Relaxed surfaces of BaOs4B4 (P42/n)

Miller indices refer to the conventional cell with roughly a = 7.7 Å, c = 4.0 Å. A slab's termination, or an adsorbate's site, needn't be the most stable one. Unless it was free, the lattice is the bulk crystal's, which may come from another functional.

A (110) slab (32 B, 8 Ba and 32 Os atoms), relaxed in r2SCAN:
72
Lattice="7.9443 0 0 0 10.9674 0 0 0 26.7674" pbc="T T F"
Ba 1.94 5.385 7.752
Ba 0.046 10.869 7.752
B 0.485 2.725 8.869
B 4.444 2.71 8.901
B 1.502 8.208 8.869
B 5.486 8.193 8.901
Os 2.457 2.52 9.417
Os 6.442 2.558 9.415
Os 3.489 8.042 9.415
Os 7.474 8.004 9.417
B 2.437 0.562 10.227
B 7.494 6.046 10.227
B 6.414 0.619 10.322
B 3.517 6.103 10.322
Os 0.461 4.114 10.503
Os 4.417 4.143 10.486
Os 1.525 9.598 10.503
Os 5.514 9.627 10.486
Os 4.427 1.306 10.789
B 6.389 4.749 10.753
Os 5.504 6.79 10.789
B 3.541 10.233 10.753
Os 0.462 1.337 10.859
B 2.413 4.8 10.852
Os 1.524 6.82 10.859
B 7.518 10.284 10.852
Os 2.443 2.934 12.03
Os 6.402 2.912 12.014
Os 3.528 8.396 12.014
Os 7.487 8.418 12.03
B 4.417 2.445 12.705
B 0.443 2.466 12.732
B 1.543 7.949 12.732
B 5.513 7.928 12.705
Ba 6.076 0.002 13.399
Ba 3.854 5.486 13.399
Ba 7.826 5.481 13.368
Ba 2.104 10.965 13.368
B 5.515 3.018 14.036
B 4.415 8.502 14.036
B 1.541 3.039 14.062
B 0.445 8.523 14.062
Os 3.515 2.55 14.738
Os 6.416 8.034 14.738
Os 7.5 2.572 14.753
Os 2.43 8.055 14.753
B 3.545 0.684 15.915
Os 5.497 4.147 15.908
B 6.385 6.167 15.915
Os 4.434 9.631 15.908
B 7.513 0.734 16.014
Os 1.531 4.177 15.978
B 2.417 6.218 16.014
Os 0.455 9.661 15.978
Os 1.542 1.341 16.282
Os 5.497 1.37 16.265
Os 0.444 6.824 16.282
Os 4.433 6.853 16.265
B 7.489 4.865 16.446
B 2.442 10.349 16.446
B 3.521 4.922 16.54
B 6.409 10.405 16.54
Os 7.461 2.926 17.353
Os 3.502 2.964 17.35
Os 2.469 8.409 17.353
Os 6.429 8.448 17.35
B 1.514 2.774 17.867
B 5.474 2.759 17.898
B 4.457 8.243 17.898
B 0.472 8.258 17.867
Ba 4.018 0.098 19.016
Ba 5.912 5.582 19.016

A (110) slab (16 B, 4 Ba and 16 Os atoms), relaxed in r2SCAN with the first 12 atoms held:
36
Lattice="3.9722 0 0 0 10.9674 0 0 0 26.124" pbc="T T F"
B 2.412 4.84 10.925
B 3.546 10.324 10.925
Os 2.416 2.957 12.01
Os 3.542 8.44 12.01
B 0.426 2.459 12.74
B 1.56 7.942 12.74
Ba 1.986 0 13.384
Ba 0 5.484 13.384
B 1.56 3.025 14.027
B 0.426 8.509 14.027
Os 3.542 2.527 14.757
Os 2.416 8.011 14.757
Ba 1.764 5.461 7.779
Ba 0.222 10.944 7.779
B 0.457 2.771 8.798
B 1.529 8.255 8.798
Os 2.439 2.517 9.364
Os 3.519 8 9.364
B 2.429 0.604 10.257
B 3.529 6.088 10.257
Os 0.436 4.139 10.456
Os 1.55 9.623 10.456
Os 0.441 1.368 10.847
Os 1.545 6.851 10.847
B 3.537 0.637 16.02
Os 1.531 4.088 15.987
B 2.421 6.121 16.02
Os 0.455 9.572 15.987
Os 1.532 1.245 16.24
Os 0.454 6.729 16.24
B 3.522 4.76 16.39
B 2.436 10.244 16.39
Os 3.501 2.793 17.334
Os 2.457 8.277 17.334
B 1.517 2.673 17.778
B 0.469 8.157 17.778
